Relaxed point defects in La2InCuS5 (Cmc21)

Each is one defect in a periodic cell, named by the atoms that it adds and removes. Nearby atoms may have rearranged, and its site needn't be the most stable one. Unless it was free, the lattice is the bulk crystal's, which may come from another functional.

Cu in place of one S atom (Cu7In6La12S29, charge -1), loosely relaxed in r2SCAN+rVV10:
54
Lattice="-5.9188 -8.2967 0 5.9188 -8.2967 0 0 0 11.6734" pbc="T T T"
S -0.002 -11.763 0.275
S -2.019 -3.452 0.482
S 2.015 -3.453 0.48
S -1.978 -8.856 1.388
S 1.977 -8.855 1.386
S 0 -0.726 1.538
S -3.968 -5.891 2.194
S -0.003 -5.861 2.226
S 3.968 -5.893 2.198
Cu 0 -8.282 2.317
In 0.001 -3.178 2.263
In -1.994 -11.445 2.38
In 1.995 -11.447 2.383
Cu -3.936 -8.246 2.351
Cu 3.937 -8.249 2.352
Cu 0.002 -10.513 3.574
S -1.817 -3.373 4.122
S 1.821 -3.371 4.122
La 0.012 -14.642 4.417
La -1.992 -6.33 4.466
La 1.985 -6.329 4.467
S 0.004 -8.541 4.649
S -3.956 -8.4 4.633
S 3.963 -8.394 4.634
La -2.075 -10.214 5.858
La 2.086 -10.218 5.859
La 0.002 -1.925 5.889
S -1.904 -13.149 6.07
S 1.914 -13.147 6.071
S 0.004 -4.949 6.265
S 0.003 -15.904 7.323
S -2.002 -7.622 7.337
S 2.01 -7.621 7.33
In 0.006 -13.419 7.94
S -0.001 -10.752 7.983
In -1.963 -5.156 8.007
In 1.964 -5.157 8.011
S -3.962 -10.792 8.084
S 3.971 -10.793 8.082
Cu -3.972 -8.357 8.231
Cu 3.976 -8.358 8.228
Cu 0.006 -8.346 8.171
S -1.984 -13.313 9.724
S 1.988 -13.317 9.726
S -0.004 -4.999 9.84
La -1.952 -10.345 10.387
La 1.954 -10.348 10.384
S -0.002 -8.245 10.44
La -0.001 -2.064 10.443
S -3.981 -8.267 10.491
S 3.977 -8.264 10.49
La -1.987 -6.421 11.647
La 1.984 -6.422 11.645
La 0.004 -14.697 11.667

Cu in place of one S atom (Cu7In6La12S29, charge -3), relaxed in r2SCAN+rVV10:
54
Lattice="-5.9188 -8.2967 0 5.9188 -8.2967 0 0 0 11.6734" pbc="T T T"
S -0.004 -11.741 0.24
S -2.023 -3.421 0.465
S 2.02 -3.424 0.462
S -1.995 -8.831 1.379
S 1.993 -8.828 1.381
S 0.001 -0.721 1.523
S -3.971 -5.868 2.163
S 0 -5.853 2.187
S 3.966 -5.868 2.163
Cu -0.001 -8.293 2.315
Cu -3.955 -8.209 2.348
Cu 3.957 -8.209 2.347
In -0.002 -3.171 2.255
In -1.9 -11.357 2.365
In 1.901 -11.359 2.365
Cu 0.001 -10.947 3.997
S -1.795 -3.364 4.101
S 1.796 -3.361 4.096
La 0.004 -14.565 4.444
La -1.974 -6.367 4.437
La 1.97 -6.366 4.438
S 0.002 -8.561 4.582
S -3.978 -8.361 4.623
S 3.983 -8.359 4.624
La -2.068 -10.234 5.843
La 2.071 -10.229 5.845
La -0.001 -1.926 5.877
S -1.96 -13.142 6.111
S 1.962 -13.141 6.113
S 0.008 -4.974 6.27
S 0.005 -15.874 7.326
S -1.982 -7.664 7.339
S 2.002 -7.665 7.337
In 0.003 -13.4 7.951
In -1.979 -5.18 7.97
In 1.987 -5.181 7.975
S -3.977 -10.795 8.09
S 0.004 -10.789 8.057
S 3.978 -10.795 8.093
Cu -3.972 -8.382 8.206
Cu 0.012 -8.362 8.183
Cu 3.987 -8.376 8.218
S -1.99 -13.308 9.756
S 1.994 -13.306 9.751
S -0.002 -5.004 9.82
La -1.968 -10.329 10.356
La 1.968 -10.329 10.361
La 0.001 -2.068 10.422
S -3.99 -8.254 10.472
S 3.984 -8.256 10.479
S -0.002 -8.238 10.45
La -1.993 -6.384 11.64
La 1.991 -6.386 11.635
La 0.001 -14.693 11.671

Cu in place of one S atom (Cu7In6La12S29, charge +2, atomic moments summing to 0.6 μB), loosely relaxed in r2SCAN+rVV10:
54
Lattice="-5.9188 -8.2967 0 5.9188 -8.2967 0 0 0 11.6734" pbc="T T T"
S -1.97 -3.451 0.416
S 1.933 -3.461 0.372
S -0.039 -11.716 0.452
S -1.971 -9.014 1.525
S 1.951 -8.973 1.518
S -0.004 -0.648 1.552
In -2.22 -11.602 2.196
Cu -0.024 -7.979 2.185
S -3.957 -5.911 2.223
S 3.964 -5.888 2.232
S -0.002 -5.79 2.228
In 0.007 -3.091 2.217
In 2.233 -11.623 2.313
Cu -3.919 -8.321 2.44
Cu 3.912 -8.325 2.438
Cu 0.047 -10.325 2.531
S 1.918 -3.339 4.019
S -1.838 -3.353 4.061
La 0.008 -14.675 4.486
S -0.005 -8.706 4.498
La -1.973 -6.335 4.516
La 1.993 -6.328 4.503
S -3.939 -8.395 4.707
S 3.952 -8.393 4.702
La 2.053 -10.167 5.937
La 0.005 -1.867 5.92
La -2.045 -10.162 5.958
S -1.875 -13.094 6.063
S 1.903 -13.101 6.07
S 0.023 -4.889 6.218
S 1.978 -7.585 7.346
S 0.006 -15.904 7.392
S -1.966 -7.574 7.361
In 0.001 -13.409 7.951
S 0.006 -10.714 8.042
In -1.971 -5.097 8.012
In 1.971 -5.114 8.013
S -3.967 -10.756 8.087
S 3.96 -10.753 8.084
Cu 0.008 -8.31 8.248
Cu -3.927 -8.31 8.271
Cu 3.937 -8.306 8.27
S -1.967 -13.29 9.754
S 1.948 -13.288 9.767
S -0.011 -4.982 9.812
La -1.968 -10.327 10.355
La 1.955 -10.332 10.389
La -0.015 -1.996 10.366
S -3.945 -8.249 10.54
S -0.011 -8.242 10.521
S 3.928 -8.249 10.538
La -0.007 -14.7 11.646
La -1.981 -6.402 11.637
La 1.968 -6.415 11.634

Cu in place of one La atom (Cu7In6La11S30, charge -2), loosely relaxed in r2SCAN+rVV10:
54
Lattice="-5.9188 -8.2967 0 5.9188 -8.2967 0 0 0 11.6734" pbc="T T T"
S -0.001 -11.775 0.298
S -2.001 -3.498 0.304
S 2.013 -3.502 0.302
Cu -0.002 -13.884 1.163
S -1.963 -8.978 1.525
S 1.971 -8.983 1.518
S 0.009 -0.8 1.521
In -2.009 -11.461 2.11
In 2.014 -11.468 2.109
In 0.003 -3.205 2.133
S -3.949 -5.881 2.216
S 3.952 -5.871 2.217
S 0.003 -5.842 2.161
Cu -3.959 -8.318 2.395
Cu 0.007 -8.271 2.395
Cu 3.971 -8.31 2.36
S 0.004 -11.578 3.877
S -1.98 -3.312 3.946
S 1.991 -3.31 3.946
La 0.006 -14.569 4.485
La -1.982 -6.278 4.482
La 1.989 -6.278 4.483
S 3.948 -8.367 4.644
S -3.934 -8.365 4.667
S 0.004 -8.351 4.663
La -1.974 -10.186 5.798
La 1.984 -10.185 5.798
La 0.005 -1.867 5.775
S 0.006 -4.834 6.145
S -1.944 -13.147 6.152
S 1.956 -13.149 6.153
S 0.006 -15.938 7.335
S -1.952 -7.597 7.323
S 1.969 -7.599 7.319
S -3.955 -10.745 7.939
S 3.971 -10.743 7.939
S 0.001 -10.767 7.961
In -1.965 -5.104 7.979
In 1.976 -5.107 7.975
In 0.006 -13.525 8.11
Cu 0.009 -8.358 8.2
Cu -3.914 -8.349 8.193
Cu 3.927 -8.348 8.196
S -2.029 -13.277 9.681
S 2.037 -13.283 9.685
S 0.004 -4.984 9.766
La -1.97 -10.337 10.268
La 1.973 -10.338 10.267
La 0.008 -1.923 10.349
S -3.883 -8.302 10.461
S 3.894 -8.302 10.464
S -0.001 -8.247 10.487
La -2.09 -6.456 11.614
La 2.098 -6.458 11.61

Cu in place of one In atom (Cu7In5La12S30, charge -2), loosely relaxed in r2SCAN+rVV10:
54
Lattice="-5.9188 -8.2967 0 5.9188 -8.2967 0 0 0 11.6734" pbc="T T T"
S -0.001 -11.749 0.333
S -1.972 -3.458 0.3
S 1.973 -3.46 0.3
S -1.966 -8.97 1.53
S 1.984 -8.978 1.534
S 0.007 -0.663 1.51
In -1.983 -11.463 2.129
In 1.995 -11.467 2.131
S -0.002 -5.838 2.128
In 0.01 -3.149 2.115
S -3.941 -5.829 2.171
S 3.946 -5.83 2.173
Cu -3.945 -8.252 2.416
Cu 0.012 -8.253 2.404
Cu 3.962 -8.249 2.42
S 0.008 -11.566 3.923
S -1.927 -3.257 3.879
S 1.953 -3.256 3.88
La -1.96 -6.228 4.464
La 1.972 -6.223 4.47
La 0.012 -14.469 4.697
S -3.932 -8.308 4.683
S 0.012 -8.32 4.674
S 3.953 -8.305 4.688
La -1.95 -10.165 5.833
La 1.968 -10.16 5.838
La 0.009 -1.805 5.826
S -2.056 -13.105 6.127
S 2.075 -13.099 6.11
S 0.008 -4.803 6.163
S 0.025 -15.886 7.359
S -1.944 -7.587 7.36
S 1.98 -7.59 7.369
S -3.943 -10.736 8.009
S 0.002 -10.73 7.963
S 3.955 -10.735 8.014
In -2.055 -5.114 7.956
In 2.023 -5.116 7.954
Cu 0.018 -8.438 8.194
Cu -3.915 -8.302 8.231
Cu 3.97 -8.263 8.253
Cu -0.074 -13.994 8.661
S -0.009 -5.01 9.742
S -1.972 -13.33 9.782
S 1.95 -13.338 9.774
La -1.954 -10.356 10.257
La 1.955 -10.366 10.254
La 0 -2.026 10.297
S -3.932 -8.289 10.507
S 0.001 -8.266 10.487
S 3.927 -8.288 10.523
La -1.983 -6.425 11.597
La 1.977 -6.429 11.606
La 0.005 -14.728 11.654

In in place of one S atom (Cu6In7La12S29, charge +1), relaxed in r2SCAN+rVV10:
54
Lattice="-5.9188 -8.2967 0 5.9188 -8.2967 0 0 0 11.6734" pbc="T T T"
S -0.003 -11.749 0.389
S -1.927 -3.443 0.397
S 1.923 -3.441 0.393
S -2.014 -8.967 1.596
S 2.009 -8.966 1.599
S -0.001 -0.603 1.571
In -1.993 -11.457 2.181
In 1.992 -11.455 2.183
S -3.941 -5.825 2.163
S -0.002 -5.836 2.177
S 3.936 -5.826 2.159
In -0.001 -3.096 2.153
Cu -0.002 -8.228 2.403
Cu -3.963 -8.259 2.533
Cu 3.962 -8.261 2.533
S 0.001 -11.54 3.924
S -1.969 -3.285 3.931
S 1.969 -3.283 3.93
La -0.002 -14.443 4.361
La -1.965 -6.261 4.463
La 1.967 -6.262 4.458
S 0.001 -8.343 4.675
S -4.048 -8.279 4.829
S 4.049 -8.277 4.828
La -0.003 -2.033 5.738
La -1.976 -10.176 5.793
La 1.98 -10.175 5.792
S -2 -13.118 6.113
S 2.004 -13.121 6.114
S 0.002 -4.887 6.185
S -1.903 -7.571 7.332
S 1.906 -7.568 7.328
In -0.006 -15.976 7.78
In 0.007 -13.249 8.028
S -3.929 -10.779 7.994
S 3.93 -10.78 7.992
In -2.015 -5.111 8.004
In 2.019 -5.109 8.002
S 0.002 -10.705 8.052
Cu 0.004 -8.282 8.301
Cu -3.55 -8.513 8.364
Cu 3.542 -8.522 8.365
S 0 -5.034 9.753
S -2.095 -13.264 9.893
S 2.096 -13.263 9.898
La -0.003 -2.112 10.315
La -1.975 -10.373 10.426
La 1.975 -10.372 10.433
S -4.008 -8.273 10.509
S 4 -8.273 10.51
S -0.002 -8.295 10.567
La -0.002 -14.669 11.618
La -1.955 -6.407 11.67
La 1.954 -6.405 11.666

In in place of one S atom (Cu6In7La12S29, charge +3), relaxed in r2SCAN+rVV10:
54
Lattice="-5.9188 -8.2967 0 5.9188 -8.2967 0 0 0 11.6734" pbc="T T T"
La -0.001 -14.723 0.048
S -0.003 -11.779 0.374
S -1.992 -3.504 0.352
S 1.986 -3.503 0.352
S -2.01 -8.981 1.606
S 2.007 -8.981 1.606
S -0.001 -0.73 1.627
In -0.003 -3.238 2.129
In -1.962 -11.474 2.17
In 1.96 -11.474 2.17
S -3.936 -5.876 2.172
S -0.003 -5.869 2.169
S 3.931 -5.877 2.172
Cu -0.001 -8.293 2.427
Cu -3.965 -8.321 2.544
Cu 3.964 -8.32 2.544
S 0.002 -11.55 3.928
S -2.022 -3.325 3.924
S 2.02 -3.326 3.919
La 0.001 -14.461 4.344
La -1.976 -6.278 4.469
La 1.975 -6.279 4.469
S 0 -8.33 4.69
S 4.058 -8.288 4.849
S -4.057 -8.291 4.851
La 0 -2.068 5.597
La -1.979 -10.141 5.776
La 1.982 -10.139 5.775
S -1.929 -13.124 6.188
S 1.932 -13.129 6.201
S 0.001 -4.873 6.16
S -1.902 -7.512 7.34
S 1.903 -7.509 7.335
In 0.002 -15.941 7.844
In -0.002 -12.979 7.973
S -3.982 -10.676 7.958
S 3.985 -10.674 7.954
S 0.001 -10.519 8.03
In -1.979 -5.052 7.995
In 1.982 -5.05 7.992
Cu -3.517 -8.446 8.408
Cu 3.52 -8.449 8.398
Cu 0.002 -8.121 8.366
S 1.951 -13.3 9.747
S -1.952 -13.3 9.751
S 0 -5.026 9.754
La -1.965 -10.376 10.42
La 1.964 -10.374 10.424
La -0.004 -2.146 10.38
S -4.022 -8.3 10.549
S 4.013 -8.298 10.543
S -0.004 -8.297 10.615
La -1.97 -6.454 11.657
La 1.969 -6.456 11.654

In in place of one S atom (Cu6In7La12S29, charge -1), loosely relaxed in r2SCAN+rVV10:
54
Lattice="-5.9188 -8.2967 0 5.9188 -8.2967 0 0 0 11.6734" pbc="T T T"
La 0 -14.656 0.024
S 0 -11.721 0.205
S -1.979 -3.44 0.4
S 1.976 -3.442 0.398
S -1.991 -8.831 1.396
S 1.995 -8.828 1.401
S 0.003 -0.728 1.538
In -2.171 -11.329 2.196
In 2.155 -11.332 2.186
S -3.984 -5.853 2.213
S 3.982 -5.853 2.214
S -0.001 -5.848 2.191
Cu 0.001 -8.29 2.325
In -0.008 -3.174 2.251
Cu -3.954 -8.204 2.355
Cu 3.962 -8.204 2.355
In -0.003 -11.23 3.852
S -1.831 -3.361 4.071
S 1.823 -3.362 4.068
La -1.983 -6.339 4.436
La 1.985 -6.342 4.437
La 0.002 -14.705 4.512
S 0.001 -8.552 4.603
S -3.951 -8.404 4.634
S 3.958 -8.404 4.636
La -0.002 -1.951 5.863
La -2.086 -10.191 5.96
La 2.086 -10.189 5.957
S -1.961 -13.156 6.126
S 1.964 -13.156 6.127
S 0.006 -4.966 6.245
S 0.007 -15.901 7.342
S -1.989 -7.643 7.362
S 2.009 -7.643 7.359
In 0.003 -13.42 7.971
S 0.003 -10.775 8.045
In -1.975 -5.163 7.987
In 1.983 -5.163 7.989
S -3.996 -10.778 8.094
S 3.997 -10.78 8.093
Cu 0.011 -8.349 8.188
Cu -3.968 -8.351 8.255
Cu 3.986 -8.351 8.261
S -1.989 -13.295 9.75
S 1.994 -13.296 9.746
S 0.001 -4.986 9.813
La -1.952 -10.312 10.333
La 1.956 -10.312 10.334
La 0.001 -2.008 10.399
S -3.986 -8.238 10.509
S 0 -8.221 10.452
S 3.982 -8.239 10.513
La -1.993 -6.403 11.634
La 1.995 -6.402 11.634

In in place of one S atom (Cu6In7La12S29, charge -3), loosely relaxed in r2SCAN+rVV10:
54
Lattice="-5.9188 -8.2967 0 5.9188 -8.2967 0 0 0 11.6734" pbc="T T T"
La -1.998 -6.246 0.006
La 0.023 -14.572 0.072
S 1.873 -3.324 0.377
S 0.133 -11.624 0.496
S -1.972 -3.288 0.47
S -2.037 -8.701 1.331
S 2.02 -8.796 1.528
S 0.003 -0.594 1.515
S 0 -5.769 2.149
In 2.011 -11.287 2.228
S -3.926 -5.763 2.214
S 3.937 -5.781 2.169
In 0.011 -3.067 2.195
Cu -0.041 -8.159 2.271
In -1.991 -11.224 2.38
Cu -3.96 -8.175 2.433
Cu 3.994 -8.118 2.443
S -1.953 -3.33 3.958
S 0.277 -11.661 4.091
S 1.673 -3.424 4.109
La 0.01 -14.506 4.361
La 1.956 -6.363 4.423
S -0.054 -8.443 4.524
La -1.954 -6.318 4.46
S -4.012 -8.376 4.711
S 4.088 -8.376 4.73
La -1.998 -10.367 5.677
La 2.028 -10.346 5.792
La -0.012 -2.114 5.857
S -1.985 -13.256 6.05
S 2.04 -13.322 6.236
S -0.079 -5.018 6.281
S 1.892 -7.865 7.047
S -1.906 -7.732 7.296
In -0.006 -15.946 7.836
S -3.917 -10.894 8.02
S -0.011 -10.768 8.034
S 3.924 -10.843 8.046
In -2.012 -5.258 8.027
In -0.094 -13.264 8.202
Cu 0.052 -8.353 8.218
In 2.01 -5.402 8.194
Cu -3.613 -8.686 8.253
Cu 3.538 -8.584 8.257
S 2.064 -13.188 9.908
S -0.259 -4.917 9.938
S -1.803 -13.062 10.22
La -0.002 -2.047 10.306
La 1.974 -10.305 10.439
S -4.039 -8.167 10.393
S 4.005 -8.155 10.379
La -1.947 -10.248 10.478
S 0.051 -8.189 10.458
La 1.97 -6.223 11.529

In in place of one S atom (Cu6In7La12S29, charge +2, atomic moments summing to 0.6 μB), relaxed in r2SCAN+rVV10:
54
Lattice="-5.9188 -8.2967 0 5.9188 -8.2967 0 0 0 11.6734" pbc="T T T"
La -0.002 -14.702 0
S -0.004 -11.765 0.385
S -1.957 -3.469 0.375
S 1.951 -3.468 0.373
S -2.016 -8.966 1.604
S 2.01 -8.966 1.607
S -0.001 -0.662 1.596
In -0.002 -3.166 2.142
In -1.981 -11.458 2.176
In 1.977 -11.457 2.178
S -3.94 -5.841 2.166
S -0.003 -5.848 2.172
S 3.934 -5.843 2.165
Cu -0.003 -8.254 2.415
Cu -3.969 -8.273 2.538
Cu 3.967 -8.275 2.537
S 0 -11.543 3.927
S -1.993 -3.302 3.93
S 1.992 -3.302 3.927
La -0.001 -14.449 4.353
La -1.967 -6.269 4.468
La 1.969 -6.271 4.466
S 0.001 -8.336 4.684
S -4.052 -8.283 4.839
S 4.054 -8.281 4.837
La -0.001 -2.049 5.682
La -1.977 -10.158 5.789
La 1.98 -10.158 5.788
S -1.968 -13.122 6.152
S 1.972 -13.126 6.159
S 0.001 -4.879 6.177
S -1.898 -7.55 7.341
S 1.909 -7.544 7.332
In -0.003 -15.951 7.772
In 0.003 -13.138 8.008
S -3.953 -10.738 7.979
S 3.954 -10.736 7.977
S 0.002 -10.633 8.043
In -1.997 -5.088 8.001
In 2 -5.086 7.999
Cu 0.01 -8.222 8.332
Cu -3.541 -8.496 8.372
Cu 3.539 -8.499 8.373
S -2.027 -13.281 9.827
S 2.026 -13.28 9.828
S -0.001 -5.028 9.754
La -0.002 -2.123 10.341
La -1.969 -10.372 10.423
La 1.967 -10.372 10.428
S -4.012 -8.284 10.521
S 4.004 -8.284 10.523
S -0.002 -8.295 10.592
La -1.962 -6.43 11.66
La 1.96 -6.429 11.658

In in place of one La atom (Cu6In7La11S30, charge -2), loosely relaxed in r2SCAN+rVV10:
54
Lattice="-5.9188 -8.2967 0 5.9188 -8.2967 0 0 0 11.6734" pbc="T T T"
S 0 -11.688 0.336
S -1.987 -3.472 0.32
S 1.995 -3.477 0.322
S 0.003 -0.749 1.534
S -1.978 -8.989 1.567
S 1.984 -8.989 1.562
In -1.969 -11.503 2.123
In 1.975 -11.503 2.118
In 0.002 -3.178 2.145
S 0.004 -5.844 2.173
S -3.896 -5.839 2.286
S 3.9 -5.839 2.284
Cu -3.958 -8.284 2.427
Cu 0.004 -8.265 2.42
Cu 3.963 -8.289 2.425
S 0.007 -11.57 3.919
S -1.972 -3.286 3.944
S 1.981 -3.283 3.945
La -0.002 -14.538 4.447
La -1.974 -6.245 4.487
La 1.991 -6.245 4.485
S -3.939 -8.324 4.695
S 0.007 -8.322 4.69
S 3.951 -8.327 4.693
La -1.966 -10.165 5.801
La 1.981 -10.163 5.8
La 0.001 -1.843 5.789
S -1.944 -13.127 6.155
S 1.954 -13.13 6.156
S 0.007 -4.822 6.17
S -1.953 -7.586 7.344
S 1.97 -7.584 7.342
S 0.009 -15.912 7.376
In 0.004 -13.457 8.04
S -3.957 -10.723 7.954
S 0.007 -10.733 7.983
S 3.965 -10.724 7.963
In -1.962 -5.095 7.993
In 1.971 -5.094 7.99
Cu -3.918 -8.327 8.239
Cu 3.936 -8.324 8.239
Cu 0.008 -8.317 8.257
S -2.026 -13.299 9.696
S 2.031 -13.299 9.701
S 0.005 -4.971 9.776
La -1.944 -10.358 10.306
La 1.947 -10.353 10.306
La 0.011 -1.962 10.328
S -3.86 -8.34 10.491
S 3.869 -8.343 10.489
S 0.006 -8.231 10.528
In 0.003 -14.668 11.649
La -2.058 -6.455 11.663
La 2.07 -6.453 11.665

In in place of one Cu atom (Cu5In7La12S30, charge +2), loosely relaxed in r2SCAN+rVV10:
54
Lattice="-5.9188 -8.2967 0 5.9188 -8.2967 0 0 0 11.6734" pbc="T T T"
S -1.939 -3.498 0.333
S 1.933 -3.499 0.332
S -0.003 -11.759 0.351
S -2.161 -9.095 1.473
S 2.164 -9.092 1.474
S 0.002 -0.682 1.522
In -2.035 -11.628 2.116
In 2.03 -11.625 2.117
In -0.002 -3.144 2.131
S -0.006 -5.981 2.152
S -3.936 -5.898 2.172
S 3.928 -5.901 2.175
In 0.001 -8.639 2.416
Cu -4.01 -8.273 2.489
Cu 4.019 -8.285 2.497
S -0.001 -11.455 3.86
S -1.951 -3.276 3.902
S 1.951 -3.275 3.903
La -0.001 -14.524 4.49
La -2.015 -6.169 4.545
La 2.01 -6.168 4.545
S -3.933 -8.293 4.729
S 3.932 -8.293 4.735
S -0.001 -8.246 4.825
La 0.001 -1.816 5.822
La -1.996 -10.147 5.861
La 1.992 -10.146 5.862
S -1.952 -13.084 6.172
S 1.953 -13.083 6.173
S -0.001 -4.784 6.175
S 0.001 -15.875 7.397
S -1.969 -7.573 7.411
S 1.972 -7.571 7.413
In 0 -13.399 7.99
S -3.95 -10.72 8.013
S -0.002 -10.712 8.014
S 3.95 -10.72 8.014
In -1.971 -5.088 7.985
In 1.969 -5.086 7.986
Cu -3.947 -8.291 8.271
Cu 0.001 -8.286 8.291
Cu 3.949 -8.293 8.271
S -1.971 -13.294 9.763
S 1.967 -13.294 9.763
S -0.003 -4.988 9.756
La -1.972 -10.346 10.287
La 1.966 -10.346 10.286
La 0.001 -2.017 10.301
S -3.943 -8.268 10.536
S 3.937 -8.27 10.536
S -0.003 -8.272 10.585
La -0.004 -14.739 11.644
La -1.989 -6.401 11.555
La 1.984 -6.4 11.556
